Relaxed structures from a DFT study of N on O's site in amorphous In-Ga-Zn oxide (In:Ga:Zn = 10:1:1)

They can include metastable forms and reference structures, such as a clean host or a free molecule. Learned potentials proposed many of the starting structures, and made any amorphous part.

A periodic cell (Ga6In60NO104Zn6, charge +1), relaxed in r2SCAN:
177
Lattice="13.3636 0 0 0 13.3636 0 0 0 13.3636" pbc="T T T"
O 0.38 1.843 0.028
In 4.133 12.642 0.016
In 4.218 3.308 0.192
In 6.354 9.985 0.159
In 10.606 3.592 0.313
O 3.327 8.146 0.295
O 0.867 6.087 0.533
In 8.127 6.393 0.613
O 1.267 9.839 0.814
O 11.069 1.577 0.942
O 4.316 5.486 0.873
O 2.202 13.051 0.866
In 7.588 3.264 1.114
O 12.461 4.172 1.084
Zn 8.252 12.57 1.23
O 6.69 8.155 1.27
O 4.538 10.597 1.319
O 2.507 3.097 1.373
In 12.671 9.459 1.438
O 10.207 9.759 1.408
In 2.652 6.557 1.564
O 7.84 1.112 1.791
O 5.605 2.814 1.825
O 7.373 10.951 1.798
In 12.889 2.221 1.995
O 7.105 5.13 1.966
O 4.583 13.312 1.981
In 2.864 9.638 2.052
O 10.073 12.711 2.062
In 2.663 1.184 2.333
O 9.525 3.348 2.251
O 12.359 7.707 2.395
Zn 5.197 4.615 2.631
In 13.014 5.726 2.562
O 8.856 7.1 2.646
In 8.279 9.149 2.571
In 9.794 1.285 2.831
Zn 5.558 7.775 2.831
In 6.073 0.987 2.917
O 12.608 10.933 2.886
O 3.67 7.919 2.998
In 5.518 11.149 3.046
In 10.57 11.06 3.152
O 0.775 1.148 3.267
O 1.578 6.35 3.329
O 0.393 3.87 3.445
Zn 10.704 7.499 3.364
O 11.576 2.152 3.776
O 11.321 5.737 3.865
In 7.712 5.905 3.947
O 5.598 6.104 3.87
O 6.417 9.316 3.864
O 3.998 3.714 4.037
O 9.87 9.167 4.068
N 2.333 10.047 4.092
O 6.505 12.515 4.094
In 10.456 3.936 4.199
O 3.425 0.995 4.343
In 2.182 4.603 4.323
O 3.419 11.092 4.256
In 0.389 10.77 4.556
O 8.445 4.176 4.72
O 9.1 1.162 4.898
O 6.067 1.594 4.888
In 0.056 2.367 4.928
In 2.752 7.988 5.013
O 10.208 11.594 5.112
Ga 2.939 12.767 5.074
Ga 4.451 2.457 5.321
O 1.152 12.486 5.452
O 3.15 5.997 5.728
In 7.617 2.647 5.832
O 12.456 9.846 5.834
In 5.245 5.735 5.936
O 7.016 6.967 5.913
Ga 9.604 13.072 5.95
In 6.352 9.007 5.95
O 1.311 3.784 6.096
In 10.29 9.662 6.115
In 6.219 12.807 6.097
O 11.33 3.741 6.16
O 1.001 7.507 6.191
O 5.761 3.717 6.314
O 4.251 8.715 6.444
O 4.056 12.541 6.51
O 13.307 1.453 6.822
Ga 12.889 8.341 6.813
O 11.152 7.635 6.933
O 8.322 9.138 6.882
O 3.603 2.246 6.984
O 6.059 10.806 7.045
O 8.138 12.591 6.967
O 10.815 0.007 7.334
In 11.139 2.023 7.263
O 9.019 5.414 7.343
In 1.594 5.706 7.291
In 11.147 5.528 7.37
In 0.566 12.742 7.398
O 8.818 2.335 7.515
O 6.141 0.924 7.616
In 3.931 10.59 7.577
In 1.58 2.544 7.869
In 8.092 7.146 7.903
O 5.121 5.712 8.01
O 10.335 10.418 8.145
O 1.831 10.865 8.071
In 4.175 0.515 8.247
O 13.095 5.215 8.177
In 8.05 10.812 8.19
In 4.701 3.67 8.285
O 2.033 0.437 8.507
O 13.031 8.807 8.583
O 2.607 4.302 8.712
In 7.914 0.779 8.785
O 2.382 6.988 8.819
In 8.63 3.957 8.921
In 4.501 7.413 8.959
O 6.501 7.978 8.965
O 11.645 2.265 9.231
O 12.981 12.533 9.208
In 1.573 8.908 9.319
O 4.09 12.063 9.317
In 10.943 12.151 9.298
O 10.624 4.862 9.424
In 11.136 8.859 9.444
O 3.77 9.348 9.418
O 8.925 12.412 9.549
O 6.393 3.454 9.563
O 4.11 2.042 9.741
O 9.196 8.021 9.706
O 0.788 2.553 9.918
In 12.559 4.134 9.971
O 8.06 5.617 10.042
O 6.965 10.556 9.97
In 2.024 12.019 10.003
Zn 13.048 0.914 10.183
O 8.79 2.221 10.213
O 6.68 0.227 10.426
In 2.374 5.543 10.518
Ga 10.507 2.046 10.716
O 11.718 7.225 10.739
In 4.966 10.756 10.7
In 7.362 8.509 10.807
O 0.995 10.36 10.848
O 4.436 6.139 10.882
In 9.875 6.237 10.895
O 10.991 10.463 10.925
In 6.36 5.015 11.016
O 11.259 0.38 11.105
In 5.791 1.886 11.08
In 2.502 1.967 11.068
O 1.359 0.189 11.328
O 1.669 7.725 11.286
In 7.816 12.021 11.34
O 0.418 5.12 11.381
O 11.297 3.378 11.714
O 5.452 8.985 11.85
Zn 12.721 10.727 11.776
O 3.272 11.266 11.918
O 2.739 3.87 11.993
O 6.852 6.673 12.248
In 13.228 7.079 12.159
O 8.189 9.827 12.295
O 4.136 1.307 12.45
In 2.249 9.47 12.367
O 6.059 3.473 12.458
O 5.942 11.8 12.476
In 10.163 9.25 12.704
In 4.89 7.111 12.782
O 9.652 7.2 12.771
O 12.326 8.972 12.822
O 8.991 12.737 12.839
Ga 0.812 0.046 13.124
O 8.782 4.43 13.139
O 12.761 12.185 13.114
In 0.949 3.963 13.245
In 10.947 13.2 13.191

A periodic cell (Ga6In60NO104Zn6, charge +1), relaxed in HSE06:
177
Lattice="13.3636 0 0 0 13.3636 0 0 0 13.3636" pbc="T T T"
O 0.368 1.854 0.024
In 4.225 3.299 0.177
In 6.367 9.99 0.167
In 10.616 3.573 0.315
O 3.333 8.152 0.292
O 0.872 6.074 0.501
In 8.116 6.375 0.612
O 1.275 9.809 0.841
O 2.193 13.049 0.825
O 11.067 1.567 0.941
O 4.298 5.495 0.87
O 12.466 4.158 1.081
In 7.628 3.257 1.211
Zn 8.28 12.565 1.248
O 2.521 3.07 1.334
O 6.708 8.171 1.287
O 10.189 9.741 1.424
O 4.559 10.604 1.36
In 2.64 6.567 1.544
In 12.685 9.418 1.454
O 7.839 1.098 1.838
O 5.63 2.831 1.809
O 7.387 10.938 1.819
O 4.548 0.047 1.909
In 12.885 2.216 1.989
O 7.116 5.137 1.988
In 2.881 9.643 2.061
O 10.083 12.703 2.098
In 2.661 1.173 2.302
O 9.551 3.313 2.288
O 12.347 7.664 2.366
Zn 5.186 4.621 2.622
In 13.014 5.695 2.557
In 8.302 9.129 2.565
O 8.851 7.087 2.664
Zn 5.553 7.764 2.831
In 6.042 0.986 2.907
In 9.811 1.264 2.856
O 12.607 10.876 2.904
O 3.659 7.92 3.001
In 5.566 11.075 3.074
O 0.779 1.135 3.233
In 10.581 11.045 3.162
O 1.57 6.321 3.286
O 0.412 3.848 3.44
Zn 10.707 7.475 3.365
O 11.597 2.149 3.79
O 11.333 5.707 3.85
O 5.611 6.1 3.882
O 6.444 9.289 3.887
O 3.98 3.723 4.035
In 7.709 5.904 3.958
O 9.88 9.161 4.077
N 2.338 10.057 4.089
O 6.39 12.53 4.107
In 10.468 3.924 4.217
O 3.417 0.984 4.331
In 2.176 4.617 4.326
O 3.407 11.075 4.259
In 0.399 10.76 4.563
O 8.46 4.195 4.733
O 9.107 1.158 4.901
O 6.072 1.626 4.863
In 0.1 2.332 4.899
In 2.76 8.019 5.025
O 10.21 11.587 5.117
Ga 2.953 12.755 5.067
Ga 4.447 2.459 5.304
O 1.166 12.463 5.463
O 3.139 6.021 5.712
In 7.613 2.661 5.812
O 12.469 9.854 5.846
In 5.23 5.74 5.935
O 6.992 6.976 5.939
Ga 9.596 13.068 5.948
In 6.348 9.005 5.965
O 1.314 3.785 6.086
In 10.298 9.662 6.119
In 6.209 12.783 6.116
O 11.278 3.76 6.191
O 1.017 7.531 6.203
O 5.751 3.729 6.306
O 4.247 8.754 6.426
O 4.049 12.524 6.518
O 13.318 1.452 6.795
Ga 12.895 8.35 6.824
O 11.168 7.634 6.906
O 8.319 9.146 6.897
O 3.608 2.242 6.972
O 8.13 12.57 6.951
O 6.057 10.793 7.059
O 10.776 0.041 7.34
In 11.151 2.032 7.253
In 1.599 5.723 7.291
O 9.018 5.454 7.385
In 11.144 5.544 7.381
In 0.594 12.741 7.4
O 8.775 2.354 7.505
O 6.133 0.881 7.624
In 3.931 10.587 7.594
In 1.589 2.549 7.845
In 8.089 7.178 7.907
O 5.058 5.723 7.991
O 10.333 10.417 8.147
O 1.843 10.868 8.105
In 4.166 0.508 8.238
O 13.099 5.232 8.16
In 8.048 10.821 8.194
In 4.697 3.675 8.264
O 2.037 0.439 8.501
O 13.029 8.8 8.599
O 2.605 4.304 8.691
In 7.915 0.796 8.779
O 2.37 6.989 8.845
In 8.632 3.972 8.914
In 4.494 7.399 8.996
O 6.503 7.921 9.024
O 11.657 2.292 9.213
O 12.95 12.55 9.165
In 1.566 8.912 9.345
O 4.099 12.063 9.334
In 10.928 12.159 9.278
O 10.645 4.88 9.424
O 3.779 9.338 9.417
O 6.373 3.482 9.543
In 11.137 8.88 9.465
O 8.915 12.419 9.539
O 4.103 2.042 9.711
O 9.201 8.021 9.706
O 0.797 2.559 9.884
In 12.573 4.147 9.948
O 6.973 10.557 9.979
In 2.047 12.017 10.014
Zn 13.049 0.919 10.148
O 8.087 5.574 10.106
O 8.809 2.24 10.174
O 6.718 0.271 10.447
In 2.373 5.514 10.5
Ga 10.518 2.078 10.692
In 4.973 10.738 10.706
O 11.711 7.255 10.768
In 7.374 8.514 10.826
O 4.417 6.139 10.886
In 9.889 6.252 10.883
O 1 10.384 10.861
O 10.988 10.463 10.929
In 5.77 1.906 11.05
In 2.503 1.971 11.037
In 6.353 5.019 11.015
O 11.247 0.406 11.082
O 1.362 0.2 11.302
O 1.657 7.765 11.3
In 7.81 12.042 11.338
O 0.427 5.13 11.354
O 11.289 3.395 11.711
Zn 12.712 10.731 11.786
O 5.471 8.986 11.865
O 3.289 11.251 11.926
O 2.722 3.858 11.975
In 13.239 7.081 12.149
O 6.827 6.658 12.271
O 8.197 9.813 12.304
O 4.126 1.306 12.405
O 6.004 3.483 12.407
In 2.236 9.487 12.387
O 5.944 11.791 12.476
In 10.161 9.231 12.727
In 4.875 7.111 12.772
O 9.625 7.189 12.766
O 12.318 8.977 12.844
O 9.005 12.7 12.845
Ga 0.806 0.066 13.099
O 12.748 12.222 13.089
In 0.958 3.957 13.237
O 8.78 4.389 13.211
In 10.943 13.226 13.152
In 4.132 12.668 13.352

A periodic cell (Ga6In60NO104Zn6, net moment 1 μB), relaxed in r2SCAN:
177
Lattice="13.3636 0 0 0 13.3636 0 0 0 13.3636" pbc="T T T"
O 0.449 1.861 0.037
In 4.194 12.636 0.009
In 6.361 10 0.14
In 4.263 3.326 0.208
O 3.431 8.16 0.242
In 10.66 3.614 0.321
O 0.922 6.142 0.585
In 8.165 6.43 0.628
O 11.124 1.598 0.945
O 4.313 5.516 0.9
O 1.417 9.901 0.901
O 2.253 13.04 0.866
In 7.632 3.306 1.098
O 12.518 4.2 1.087
O 4.57 10.659 1.247
Zn 8.265 12.618 1.191
O 6.726 8.179 1.261
O 2.556 3.107 1.393
O 10.125 9.755 1.43
In 12.853 9.491 1.515
In 2.707 6.747 1.594
O 7.401 10.994 1.75
O 7.896 1.175 1.752
O 5.655 2.876 1.836
O 4.667 0.073 1.913
In 12.938 2.239 1.991
O 7.139 5.161 1.962
O 10.081 12.747 2.033
In 2.724 1.183 2.319
O 9.582 3.385 2.251
O 12.393 7.735 2.4
In 2.877 9.989 2.358
Zn 5.213 4.683 2.609
In 13.081 5.758 2.579
In 8.283 9.165 2.561
O 8.884 7.112 2.66
In 9.838 1.316 2.822
Zn 5.557 7.868 2.822
In 6.149 1.054 2.91
O 12.555 11.024 2.865
O 3.7 8.105 3.002
In 5.591 11.263 2.996
In 10.519 11.069 3.108
O 0.817 1.14 3.247
Zn 10.729 7.522 3.35
O 0.431 3.875 3.447
O 1.669 6.343 3.357
O 11.622 2.172 3.779
O 6.478 9.377 3.845
O 11.371 5.761 3.858
In 7.718 5.93 3.947
O 5.604 6.174 3.854
O 3.631 11.354 3.854
O 6.687 12.586 4.043
O 4.079 3.773 4.076
O 9.885 9.175 4.084
N 1.637 9.493 4.053
In 10.5 3.964 4.207
O 3.434 1.054 4.347
In 2.221 4.567 4.327
In 0.185 10.821 4.638
O 8.478 4.202 4.709
O 9.146 1.195 4.889
O 6.101 1.617 4.889
In 0.114 2.328 4.918
Ga 3.034 12.718 4.931
In 2.627 7.871 4.988
O 10.29 11.623 5.091
Ga 4.48 2.458 5.32
O 1.244 12.412 5.431
In 7.653 2.674 5.833
O 3.144 5.958 5.765
In 5.245 5.726 5.913
O 7.02 6.966 5.914
In 6.329 9.001 5.912
Ga 9.627 13.084 5.924
O 12.383 9.83 5.98
In 6.247 12.794 6.04
O 1.335 3.742 6.101
In 10.268 9.677 6.125
O 11.34 3.75 6.179
O 5.805 3.726 6.332
O 0.905 7.359 6.259
O 4.202 8.746 6.346
O 4.075 12.52 6.448
O 13.344 1.411 6.811
Ga 12.874 8.3 6.889
O 8.318 9.131 6.867
O 8.164 12.572 6.926
O 3.64 2.255 6.99
O 6.072 10.796 7.016
O 11.132 7.614 7.076
O 10.812 0.014 7.33
In 11.184 2.015 7.259
In 1.601 5.66 7.342
O 9.035 5.397 7.367
In 11.17 5.505 7.43
In 0.671 12.708 7.391
O 8.84 2.337 7.519
In 3.932 10.576 7.534
O 6.174 0.894 7.584
In 1.607 2.523 7.879
In 8.118 7.148 7.89
O 5.12 5.716 7.991
O 1.851 10.87 8.099
In 4.212 0.502 8.209
O 13.115 5.141 8.23
O 10.319 10.414 8.167
In 8.06 10.818 8.164
In 4.728 3.673 8.291
O 2.081 0.438 8.517
O 13.067 8.804 8.647
O 2.631 4.281 8.743
In 7.94 0.777 8.765
In 8.658 3.949 8.941
O 2.401 6.972 8.86
In 4.529 7.395 8.989
O 6.529 7.96 8.97
O 11.671 2.257 9.232
O 13.011 12.534 9.179
O 4.134 12.049 9.271
In 10.977 12.145 9.281
In 1.607 8.899 9.386
O 3.801 9.34 9.39
O 10.651 4.856 9.476
In 11.149 8.849 9.454
O 8.96 12.428 9.532
O 6.419 3.453 9.569
O 4.144 2.024 9.731
O 9.222 8.002 9.712
O 0.817 2.538 9.932
O 7.01 10.557 9.946
In 12.59 4.11 10.029
In 2.085 12.013 10.027
O 8.095 5.606 10.064
Zn 13.085 0.892 10.179
O 8.818 2.211 10.22
O 6.711 0.229 10.405
In 2.399 5.549 10.55
Ga 10.535 2.02 10.714
In 5.016 10.757 10.662
O 11.738 7.25 10.806
In 7.408 8.521 10.801
O 4.479 6.119 10.879
In 9.899 6.24 10.928
O 1.053 10.368 10.905
O 11.037 10.456 10.943
In 6.4 5.008 11.028
O 11.302 0.362 11.102
In 5.818 1.879 11.078
In 2.54 1.973 11.073
O 1.396 0.189 11.332
O 1.706 7.75 11.334
In 7.865 12.022 11.324
O 0.45 5.132 11.43
O 11.337 3.336 11.728
O 5.506 8.988 11.81
Zn 12.764 10.729 11.8
O 3.331 11.299 11.876
O 2.784 3.879 12.003
In 13.268 7.112 12.206
O 6.897 6.67 12.254
O 8.235 9.848 12.279
O 4.168 1.324 12.447
In 2.341 9.511 12.447
O 5.994 11.813 12.43
O 6.108 3.468 12.466
In 10.212 9.269 12.737
In 4.941 7.102 12.774
O 9.689 7.225 12.793
O 9.026 12.794 12.809
O 12.385 9.018 12.912
Ga 0.86 0.06 13.133
O 8.844 4.469 13.136
O 12.804 12.205 13.128
In 10.986 13.214 13.199
In 1.028 4.003 13.294

A periodic cell (Ga6In60NO104Zn6, net moment 1 μB), relaxed in HSE06:
177
Lattice="13.3636 0 0 0 13.3636 0 0 0 13.3636" pbc="T T T"
O 0.438 1.87 0.036
In 6.375 10.005 0.141
In 4.272 3.311 0.196
O 3.421 8.146 0.229
In 10.668 3.599 0.324
O 0.922 6.129 0.568
In 8.153 6.418 0.631
O 2.256 13.052 0.834
O 11.124 1.592 0.945
O 4.3 5.516 0.902
O 1.433 9.893 0.919
O 12.523 4.187 1.083
In 7.664 3.3 1.179
Zn 8.293 12.612 1.203
O 6.736 8.192 1.272
O 4.585 10.661 1.254
O 2.57 3.077 1.356
O 10.09 9.749 1.442
In 12.885 9.458 1.531
In 2.7 6.74 1.583
O 7.898 1.165 1.789
O 5.674 2.881 1.824
O 7.399 10.994 1.76
O 4.655 0.114 1.877
In 12.935 2.238 1.987
O 7.147 5.164 1.983
O 10.095 12.743 2.06
In 2.725 1.175 2.301
O 9.601 3.353 2.283
O 12.396 7.712 2.39
In 2.896 9.983 2.362
Zn 5.202 4.683 2.604
In 13.082 5.739 2.573
In 8.282 9.159 2.564
O 8.869 7.112 2.675
In 9.852 1.299 2.842
Zn 5.554 7.864 2.825
In 6.133 1.048 2.906
O 12.554 10.971 2.881
O 3.691 8.097 2.992
In 5.603 11.238 3.001
In 10.527 11.055 3.111
O 0.822 1.143 3.223
O 1.663 6.333 3.335
Zn 10.727 7.512 3.339
O 0.45 3.868 3.444
O 11.641 2.176 3.789
O 11.372 5.737 3.824
O 3.638 11.363 3.827
O 5.615 6.169 3.866
O 6.48 9.376 3.852
In 7.714 5.931 3.952
O 4.053 3.775 4.069
O 9.885 9.176 4.09
N 1.647 9.491 4.05
O 6.622 12.596 4.06
In 10.508 3.957 4.218
O 3.429 1.042 4.335
In 2.214 4.585 4.337
In 0.189 10.798 4.646
O 8.491 4.228 4.726
O 9.151 1.195 4.888
O 6.106 1.656 4.865
In 0.147 2.312 4.894
Ga 3.043 12.707 4.923
In 2.628 7.882 4.994
O 10.287 11.621 5.09
Ga 4.476 2.462 5.304
O 1.254 12.377 5.44
In 7.649 2.693 5.815
O 3.137 5.975 5.756
In 5.237 5.737 5.918
O 6.996 6.988 5.932
In 6.318 9.011 5.91
Ga 9.618 13.084 5.918
O 12.385 9.826 5.986
O 1.336 3.743 6.095
In 10.271 9.684 6.125
In 6.24 12.768 6.057
O 11.293 3.766 6.203
O 5.796 3.743 6.325
O 0.924 7.382 6.285
O 4.19 8.789 6.309
O 4.069 12.501 6.448
O 13.355 1.411 6.783
Ga 12.873 8.3 6.904
O 8.316 9.145 6.873
O 8.159 12.552 6.912
O 3.649 2.252 6.979
O 6.067 10.782 7.029
O 11.143 7.602 7.053
O 10.777 0.05 7.33
In 11.201 2.025 7.25
O 9.027 5.436 7.414
In 11.162 5.514 7.446
In 1.604 5.674 7.35
In 0.697 12.705 7.392
O 8.793 2.358 7.512
In 3.927 10.57 7.544
O 6.165 0.85 7.59
In 1.617 2.525 7.859
In 8.116 7.186 7.884
O 5.061 5.727 7.978
O 1.861 10.877 8.127
In 4.205 0.494 8.199
O 13.117 5.153 8.219
O 10.319 10.413 8.169
In 8.06 10.826 8.167
In 4.726 3.678 8.273
O 2.086 0.441 8.505
O 2.63 4.278 8.725
O 13.062 8.799 8.662
In 7.941 0.792 8.759
In 8.655 3.964 8.94
O 2.392 6.965 8.895
In 4.526 7.378 9.032
O 6.535 7.903 9.026
O 12.98 12.552 9.133
O 11.684 2.281 9.215
O 4.141 12.046 9.282
In 10.963 12.156 9.257
In 1.597 8.897 9.411
O 3.806 9.327 9.383
O 10.67 4.871 9.478
In 11.15 8.871 9.478
O 8.952 12.434 9.521
O 6.397 3.478 9.558
O 4.139 2.018 9.707
O 9.228 8.001 9.71
O 0.828 2.542 9.905
O 7.018 10.557 9.947
In 12.603 4.119 10.013
In 2.108 12.007 10.039
Zn 13.088 0.895 10.147
O 8.124 5.558 10.14
O 8.838 2.226 10.184
O 6.748 0.268 10.422
In 2.401 5.512 10.536
Ga 10.546 2.048 10.692
In 5.024 10.74 10.662
O 11.733 7.277 10.838
In 7.421 8.526 10.816
O 4.463 6.111 10.889
In 9.913 6.256 10.918
O 1.057 10.389 10.913
In 2.544 1.971 11.047
In 6.397 5.005 11.041
O 11.036 10.452 10.953
O 11.294 0.387 11.083
In 5.798 1.891 11.055
O 1.403 0.195 11.31
O 1.69 7.79 11.348
In 7.861 12.039 11.319
O 0.461 5.139 11.412
O 11.331 3.352 11.725
O 5.522 8.986 11.818
Zn 12.758 10.731 11.814
O 3.347 11.281 11.878
O 2.77 3.861 11.991
In 13.279 7.113 12.201
O 6.871 6.653 12.281
O 8.241 9.837 12.281
O 4.164 1.315 12.414
O 6.067 3.466 12.431
O 5.996 11.804 12.42
In 2.337 9.521 12.459
In 4.929 7.101 12.768
O 9.662 7.218 12.789
In 10.208 9.253 12.762
O 9.044 12.756 12.812
O 12.38 9.022 12.939
Ga 0.861 0.078 13.113
O 12.797 12.241 13.108
O 8.843 4.435 13.206
In 10.987 13.238 13.166
In 1.034 3.995 13.287
In 4.198 12.642 13.36

A periodic cell (Ga6In60NO104Zn6, charge -1), relaxed in r2SCAN:
177
Lattice="13.3636 0 0 0 13.3636 0 0 0 13.3636" pbc="T T T"
O 0.459 1.889 0.019
In 4.214 12.647 0.023
In 4.27 3.334 0.184
O 3.426 8.145 0.208
In 6.394 10.005 0.172
In 10.652 3.602 0.317
O 0.939 6.125 0.543
In 8.138 6.429 0.658
O 1.478 10.063 0.784
O 11.131 1.596 0.941
O 4.343 5.504 0.874
O 2.285 13.1 0.857
In 7.64 3.295 1.109
O 12.518 4.178 1.057
Zn 8.281 12.589 1.209
O 6.707 8.177 1.3
O 4.569 10.654 1.255
O 2.568 3.124 1.396
In 2.724 6.703 1.525
O 9.931 9.759 1.478
O 7.908 1.17 1.759
O 5.655 2.854 1.815
In 13.171 9.298 1.77
O 7.363 11.013 1.796
O 4.684 0.05 1.945
In 12.945 2.216 1.979
O 7.139 5.134 1.988
O 10.092 12.733 2.037
O 12.184 7.544 2.134
In 2.747 1.204 2.33
O 9.597 3.372 2.264
In 2.86 10.002 2.358
In 13.004 5.682 2.544
Zn 5.22 4.673 2.592
In 8.235 9.151 2.638
O 8.837 7.089 2.701
In 9.841 1.293 2.828
Zn 5.519 7.873 2.849
O 12.538 11.007 2.83
In 6.17 1.05 2.918
O 3.651 8.061 2.975
In 5.569 11.284 3.013
In 10.536 11.018 3.088
O 0.83 1.121 3.238
O 1.62 6.204 3.238
Zn 10.69 7.469 3.344
O 0.384 3.819 3.439
N 1.265 9.253 3.574
O 11.618 2.133 3.781
O 5.587 6.166 3.846
O 11.372 5.737 3.934
O 6.434 9.375 3.898
O 3.634 11.308 3.898
O 4.073 3.749 4.044
In 7.697 5.915 3.998
O 9.914 9.118 4.119
O 6.69 12.593 4.064
In 10.491 3.93 4.226
In 2.199 4.477 4.282
O 3.436 1.046 4.361
In 0.271 10.742 4.566
O 8.472 4.179 4.722
In 2.217 7.744 4.668
O 9.146 1.199 4.9
O 6.106 1.629 4.892
In 0.098 2.279 4.915
Ga 3.053 12.702 4.942
O 10.175 11.586 5.066
Ga 4.49 2.469 5.32
O 1.271 12.346 5.426
O 3.049 6.015 5.652
In 7.635 2.683 5.866
In 5.165 5.791 5.883
O 7.024 6.956 5.92
Ga 9.635 13.081 5.922
In 6.367 9.013 5.978
O 12.428 9.92 6.025
O 1.328 3.721 6.077
In 10.29 9.681 6.136
In 6.272 12.816 6.057
O 11.342 3.73 6.188
O 0.782 7.329 6.205
O 5.775 3.769 6.297
O 4.094 12.524 6.462
O 4.392 8.658 6.735
O 13.354 1.385 6.807
Ga 12.834 8.343 6.902
O 8.338 9.139 6.906
O 3.64 2.268 6.983
O 11.107 7.632 7.032
O 6.127 10.855 7.035
O 8.184 12.627 6.976
In 11.186 1.996 7.261
In 1.601 5.682 7.305
O 10.843 13.356 7.314
O 9.048 5.401 7.367
In 11.181 5.52 7.398
In 0.675 12.675 7.374
O 8.853 2.346 7.53
O 6.186 0.943 7.583
In 3.986 10.608 7.607
In 1.606 2.524 7.866
O 5.044 5.74 7.944
In 8.145 7.153 7.912
O 1.876 10.868 8.11
In 4.22 0.525 8.202
O 13.119 5.154 8.197
O 10.341 10.422 8.2
In 8.098 10.846 8.185
In 4.722 3.701 8.271
O 2.089 0.435 8.495
O 2.615 4.306 8.715
O 13.048 8.783 8.668
In 7.957 0.78 8.772
O 2.386 7.023 8.801
In 4.514 7.54 8.759
In 8.687 3.959 8.95
O 6.555 7.91 9.023
O 11.675 2.275 9.228
O 13.035 12.548 9.175
O 4.164 12.084 9.283
In 11.014 12.138 9.341
In 1.594 8.926 9.396
O 6.427 3.482 9.531
O 10.677 4.899 9.473
In 11.158 8.89 9.536
O 3.78 9.389 9.508
O 8.993 12.438 9.563
O 4.156 2.05 9.718
O 9.244 8.004 9.729
O 0.824 2.548 9.915
In 12.605 4.132 10.009
O 7.03 10.563 9.956
In 2.095 12.027 10.032
O 8.121 5.597 10.085
Zn 13.103 0.901 10.174
O 8.829 2.221 10.227
O 6.728 0.235 10.409
In 2.414 5.617 10.515
Ga 10.55 2.029 10.716
In 5.046 10.792 10.693
O 4.477 6.142 10.847
In 7.43 8.53 10.829
O 11.73 7.299 10.886
O 1.053 10.391 10.911
In 6.371 5.05 10.982
In 9.91 6.249 10.956
O 11.098 10.473 11.019
O 11.315 0.374 11.099
In 5.84 1.902 11.06
In 2.558 1.995 11.058
O 1.418 0.218 11.321
O 1.699 7.759 11.318
In 7.891 12.019 11.345
O 0.46 5.162 11.397
O 11.339 3.356 11.721
O 5.536 9.023 11.845
O 3.353 11.352 11.867
O 2.789 3.894 11.985
Zn 12.824 10.683 11.969
O 6.905 6.677 12.258
In 13.275 7.149 12.256
O 8.281 9.852 12.295
O 4.192 1.335 12.435
O 6.105 3.497 12.43
In 2.401 9.529 12.399
O 6.025 11.828 12.457
In 4.941 7.119 12.72
O 9.671 7.209 12.826
O 9.025 12.834 12.826
In 10.265 9.233 12.851
Ga 0.888 0.09 13.124
O 12.434 9.036 13.079
O 12.828 12.274 13.127
In 1.024 4.008 13.247
O 8.839 4.46 13.156
In 10.994 13.204 13.207
